Relaxed surfaces of VTiO3 (R-3)

Miller indices refer to the conventional cell with roughly a = 5.1 Å, c = 13.8 Å. A slab's termination, or an adsorbate's site, needn't be the most stable one. Unless it was free, the lattice is the bulk crystal's, which may come from another functional.

A (01-12) slab with O added as an adsorbate (25 O, 8 Ti and 8 V atoms, net moment 2 μB), relaxed in RPBE with the first 20 atoms held:
41
Lattice="5.1034 0 0 0 11.134 0 0 0 20.8504" pbc="T T F"
O 4.299 2.684 6.136
O 4.299 8.251 6.136
O 3.448 5.514 6.232
O 3.448 11.081 6.232
Ti 4.945 0.96 6.701
V 2.721 3.695 6.731
Ti 4.944 6.527 6.701
V 2.721 9.262 6.731
O 1.577 2.039 7.222
O 0.998 4.911 7.161
O 1.577 7.606 7.222
O 0.998 10.478 7.161
V 5.092 3.255 7.938
V 5.092 8.822 7.938
Ti 2.489 0.48 7.956
Ti 2.489 6.047 7.956
O 4.271 1.355 8.466
O 4.271 6.922 8.466
O 3.329 4.182 8.555
O 3.329 9.749 8.555
O 1.766 6.025 9.738
O 1.786 0.496 9.797
O 0.826 3.338 9.9
O 0.847 8.88 9.872
V 0.013 1.435 10.407
Ti 2.594 4.27 10.372
V 0.035 6.957 10.36
Ti 2.651 9.738 10.403
O 3.53 2.674 11.124
O 4.081 5.357 11.181
O 3.557 8.178 11.176
O 4.134 10.886 11.161
V 2.418 0.983 11.609
Ti 0.161 3.705 11.673
Ti 0.208 9.233 11.658
O 1.658 4.771 12.083
O 0.921 7.526 12.116
O 1.675 10.302 12.096
O 0.835 2.008 12.201
V 2.641 6.57 12.195
O 3.175 6.666 13.688

A (01-12) slab with CO added as an adsorbate (1 C, 25 O, 8 Ti and 8 V atoms), relaxed in RPBE with the first 20 atoms held:
42
Lattice="5.1034 0 0 0 11.134 0 0 0 20.8504" pbc="T T F"
O 4.299 2.684 6.136
O 4.299 8.251 6.136
O 3.448 5.514 6.232
O 3.448 11.081 6.232
Ti 4.945 0.96 6.701
V 2.721 3.695 6.731
Ti 4.944 6.527 6.701
V 2.721 9.262 6.731
O 1.577 2.039 7.222
O 0.998 4.911 7.161
O 1.577 7.606 7.222
O 0.998 10.478 7.161
V 5.092 3.255 7.938
V 5.092 8.822 7.938
Ti 2.489 0.48 7.956
Ti 2.489 6.047 7.956
O 4.271 1.355 8.466
O 4.271 6.922 8.466
O 3.329 4.182 8.555
O 3.329 9.749 8.555
O 1.774 0.488 9.79
O 1.798 6.069 9.822
O 0.839 3.316 9.876
O 0.84 8.881 9.873
V 0.008 1.41 10.402
Ti 2.622 4.222 10.393
V 0.025 6.965 10.391
Ti 2.622 9.745 10.384
O 3.522 2.635 11.12
O 3.533 8.194 11.075
O 4.131 5.309 11.154
O 4.106 10.89 11.178
V 2.388 0.968 11.612
Ti 0.164 3.684 11.639
Ti 0.165 9.273 11.637
V 2.46 6.535 11.808
O 1.65 4.699 12.108
O 1.659 10.284 12.105
O 0.804 1.968 12.207
O 0.772 7.556 12.185
C 3.054 6.707 13.748
O 3.336 6.764 14.867

A (01-12) slab with CO added as an adsorbate (1 C, 25 O, 8 Ti and 8 V atoms), relaxed in RPBE with the first 20 atoms held:
42
Lattice="5.1034 0 0 0 11.134 0 0 0 20.8504" pbc="T T F"
O 4.299 2.684 6.136
O 4.299 8.251 6.136
O 3.448 5.514 6.232
O 3.448 11.081 6.232
Ti 4.945 0.96 6.701
V 2.721 3.695 6.731
Ti 4.944 6.527 6.701
V 2.721 9.262 6.731
O 1.577 2.039 7.222
O 0.998 4.911 7.161
O 1.577 7.606 7.222
O 0.998 10.478 7.161
V 5.092 3.255 7.938
V 5.092 8.822 7.938
Ti 2.489 0.48 7.956
Ti 2.489 6.047 7.956
O 4.271 1.355 8.466
O 4.271 6.922 8.466
O 3.329 4.182 8.555
O 3.329 9.749 8.555
O 1.752 0.488 9.782
O 1.769 6.064 9.793
O 0.827 3.318 9.876
O 0.813 8.899 9.896
V 5.096 1.402 10.41
Ti 2.61 4.189 10.387
V 0.02 7.029 10.4
Ti 2.556 9.714 10.378
O 3.516 2.631 11.12
O 3.518 8.191 11.113
O 4.073 10.91 11.138
O 4.107 5.335 11.184
V 2.37 0.97 11.589
Ti 0.151 3.71 11.636
V 2.394 6.525 11.61
Ti 0.114 9.298 11.814
O 1.652 4.718 12.11
O 1.665 10.32 12.124
O 0.792 1.985 12.202
O 0.854 7.562 12.184
C 4.476 9.565 13.937
O 4.185 9.659 15.043

A (01-12) slab with CO added as an adsorbate (1 C, 25 O, 8 Ti and 8 V atoms), relaxed in RPBE with the first 20 atoms held:
42
Lattice="5.1034 0 0 0 11.134 0 0 0 20.8504" pbc="T T F"
O 4.299 2.684 6.136
O 4.299 8.251 6.136
O 3.448 5.514 6.232
O 3.448 11.081 6.232
Ti 4.945 0.96 6.701
V 2.721 3.695 6.731
Ti 4.944 6.527 6.701
V 2.721 9.262 6.731
O 1.577 2.039 7.222
O 0.998 4.911 7.161
O 1.577 7.606 7.222
O 0.998 10.478 7.161
V 5.092 3.255 7.938
V 5.092 8.822 7.938
Ti 2.489 0.48 7.956
Ti 2.489 6.047 7.956
O 4.271 1.355 8.466
O 4.271 6.922 8.466
O 3.329 4.182 8.555
O 3.329 9.749 8.555
O 1.772 0.493 9.791
O 1.793 6.075 9.818
O 0.836 3.323 9.878
O 0.836 8.887 9.876
V 0.009 1.417 10.405
Ti 2.618 4.212 10.394
V 0.013 6.982 10.402
Ti 2.619 9.756 10.388
O 3.523 2.637 11.123
O 3.528 8.206 11.101
O 4.116 5.322 11.182
O 4.104 10.899 11.182
V 2.383 0.977 11.613
Ti 0.159 3.698 11.638
Ti 0.162 9.282 11.637
V 2.412 6.535 11.702
O 1.651 4.707 12.118
O 1.658 10.291 12.112
O 0.8 1.98 12.212
O 0.78 7.563 12.2
O 3.096 6.744 13.856
C 3.385 6.784 14.968

A (01-12) slab with CO added as an adsorbate (1 C, 25 O, 8 Ti and 8 V atoms), relaxed in RPBE with the first 20 atoms held:
42
Lattice="5.1034 0 0 0 11.134 0 0 0 20.8504" pbc="T T F"
O 4.299 2.684 6.136
O 4.299 8.251 6.136
O 3.448 5.514 6.232
O 3.448 11.081 6.232
Ti 4.945 0.96 6.701
V 2.721 3.695 6.731
Ti 4.944 6.527 6.701
V 2.721 9.262 6.731
O 1.577 2.039 7.222
O 0.998 4.911 7.161
O 1.577 7.606 7.222
O 0.998 10.478 7.161
V 5.092 3.255 7.938
V 5.092 8.822 7.938
Ti 2.489 0.48 7.956
Ti 2.489 6.047 7.956
O 4.271 1.355 8.466
O 4.271 6.922 8.466
O 3.329 4.182 8.555
O 3.329 9.749 8.555
O 1.772 0.497 9.793
O 1.773 6.064 9.794
O 0.831 3.326 9.882
O 0.828 8.896 9.887
V 0.01 1.426 10.411
Ti 2.614 4.2 10.393
V 0.011 6.996 10.411
Ti 2.613 9.766 10.393
O 3.526 2.642 11.129
O 3.526 8.209 11.129
O 4.105 5.338 11.189
O 4.103 10.905 11.186
V 2.382 0.986 11.614
Ti 0.158 3.72 11.646
V 2.384 6.55 11.615
Ti 0.156 9.286 11.657
O 1.656 4.732 12.116
O 1.655 10.301 12.116
O 0.804 1.998 12.214
O 0.808 7.565 12.214
O 4.076 9.561 14.855
C 3.461 9.559 15.815

A (01-12) slab (24 O, 8 Ti and 8 V atoms), relaxed in RPBE with the first 20 atoms held:
40
Lattice="5.1034 0 0 0 11.134 0 0 0 20.8504" pbc="T T F"
O 4.299 2.684 6.136
O 4.299 8.251 6.136
O 3.448 5.514 6.232
O 3.448 11.081 6.232
Ti 4.945 0.96 6.701
V 2.721 3.695 6.731
Ti 4.944 6.527 6.701
V 2.721 9.262 6.731
O 1.577 2.039 7.222
O 0.998 4.911 7.161
O 1.577 7.606 7.222
O 0.998 10.478 7.161
V 5.092 3.255 7.938
V 5.092 8.822 7.938
Ti 2.489 0.48 7.956
Ti 2.489 6.047 7.956
O 4.271 1.355 8.466
O 4.271 6.922 8.466
O 3.329 4.182 8.555
O 3.329 9.749 8.555
O 1.773 0.496 9.795
O 1.774 6.063 9.797
O 0.83 3.324 9.884
O 0.83 8.891 9.885
V 0.009 1.423 10.411
Ti 2.613 4.198 10.394
V 0.011 6.991 10.412
Ti 2.613 9.763 10.393
O 3.524 2.64 11.13
O 3.525 8.206 11.129
O 4.103 5.336 11.193
O 4.104 10.902 11.191
V 2.382 0.981 11.62
Ti 0.156 3.714 11.649
V 2.382 6.548 11.62
Ti 0.157 9.285 11.651
O 1.654 4.729 12.116
O 1.655 10.296 12.117
O 0.804 1.995 12.214
O 0.804 7.561 12.215
